Relaxed structures: In0.5Ga0.5As/Al0.4375Ga0.5625As0.9375Sb0.0625 on AlAs(001)

Each layer is strained to the substrate's lattice, and an alloy is one quasirandom cell.

Bulk Al0.4375Ga0.5625As0.9375Sb0.0625, strained in its (001) plane (7 Al, 15 As, 9 Ga and 1 Sb atoms), relaxed in r2SCAN+rVV10:
32
Lattice="8.0115 0 0 0 8.0115 0 0 0 11.4196" pbc="T T T"
Al 4.008 0.001 0.715
Ga 4.007 4.007 0.706
Al 8.01 0.097 0.8
Al 8.009 3.908 0.795
As 2.024 0.018 2.169
As 5.988 0.017 2.171
As 2.023 3.988 2.167
As 5.988 3.989 2.169
Al 2.019 2.004 3.599
Al 5.992 2.004 3.6
Ga 2.004 6.006 3.572
Ga 6.008 6.006 3.573
As 0 2.003 4.997
As 4.005 2.002 4.999
As 4.007 6.009 4.996
As 8.011 6.01 4.996
Al 0.002 0.001 6.421
Ga 4.006 0.012 6.403
Ga 0.001 4.009 6.42
Ga 4.005 3.994 6.4
As 2.018 0.017 7.824
As 5.994 0.014 7.823
As 2.02 3.988 7.823
As 5.992 3.991 7.823
Ga 2.087 6.006 9.196
Ga 5.921 6.007 9.199
Al 2.011 2.003 9.275
Ga 6.001 2.004 9.276
As 0.003 2.002 10.699
As 4.005 2.001 10.707
As 4.004 6.012 10.699
Sb 8.01 6.009 10.703

A superlattice of the two layers (12 Al, 47 As, 24 Ga, 12 In and 1 Sb atoms), relaxed in r2SCAN:
96
Lattice="8.0115 0 0 0 8.0115 0 0 0 35.3263" pbc="T T T"
Ga 4.018 4.03 0.687
Ga 7.988 4.03 0.664
Ga 4.024 7.978 0.703
In 7.987 8.006 0.728
As 1.993 4.019 2.043
As 6.006 4.085 2.126
As 2.114 0.003 2.177
As 5.892 7.921 2.261
In 5.971 2.04 3.745
In 2.052 2.056 3.74
In 2.031 5.972 3.747
Ga 5.964 5.96 3.703
As 7.889 6.002 5.18
As 0.008 1.993 5.309
As 4.116 5.904 5.301
As 4.011 2.114 5.438
In 7.976 4.04 6.875
Ga 4.052 4.052 6.884
In 4.041 7.975 6.882
In 7.962 7.962 6.883
As 2.11 4.11 8.342
As 5.909 4.011 8.462
As 1.998 7.9 8.464
As 6 0.008 8.584
In 2.039 2.037 9.916
Ga 5.965 2.046 9.935
Ga 2.047 5.964 9.911
Ga 5.978 5.977 9.92
As 0.005 5.9 11.265
As 7.906 2.118 11.379
As 4.014 6 11.39
As 4.106 2.001 11.507
Ga 7.97 4.049 12.844
In 7.977 7.978 12.822
Ga 4.039 4.038 12.867
Ga 4.052 7.968 12.866
As 1.992 4.012 14.199
As 2.094 0.001 14.282
As 6.01 4.115 14.331
As 5.929 7.898 14.415
In 2.024 2.031 15.875
In 5.996 2.023 15.882
In 2.012 5.987 15.877
Ga 5.99 5.984 15.914
As 4.085 5.993 17.447
As 7.923 6.005 17.413
As 0.006 2.004 17.505
As 4.007 2.015 17.54
Ga 4.023 4.03 18.906
Al 7.997 4.029 18.859
Al 4.022 7.987 18.878
Al 7.996 7.986 18.857
As 1.99 4.027 20.281
As 6.026 4.009 20.315
As 1.996 7.985 20.268
As 6.016 8.005 20.301
Al 1.991 1.999 21.673
Al 6.022 1.999 21.711
Ga 2.001 6.007 21.724
Ga 6.012 6.008 21.729
As 0.01 1.999 23.126
As 3.997 2 23.075
As 0.002 6.013 23.149
As 4.006 6.009 23.139
Ga 4.004 0.026 24.522
Ga 4.003 3.978 24.518
Al 0.006 0.006 24.557
Ga 0.004 4.004 24.554
As 5.994 0.019 25.949
As 2.021 0.022 25.955
As 2.023 3.983 25.956
As 5.99 3.985 25.951
Ga 2.086 6.008 27.326
Ga 5.924 6.009 27.329
Al 2.01 2.001 27.409
Ga 6.004 2.001 27.407
As 0.005 2 28.837
As 4.004 1.994 28.831
Sb 0.001 6.009 28.847
As 4.003 6.019 28.828
Ga 4.005 4.004 30.235
Al 4.005 0.006 30.272
Al 0.002 0.103 30.367
Al 0.002 3.901 30.359
As 2.029 0.033 31.745
As 5.982 0.025 31.731
As 2.044 3.973 31.717
As 5.968 3.982 31.703
Ga 2.019 5.995 33.111
Ga 5.991 5.995 33.105
Al 2.049 2.016 33.194
Al 5.964 2.016 33.159
As 7.993 2.09 34.513
As 8.007 5.94 34.483
As 4.027 1.995 34.643
As 4.009 6.008 34.558
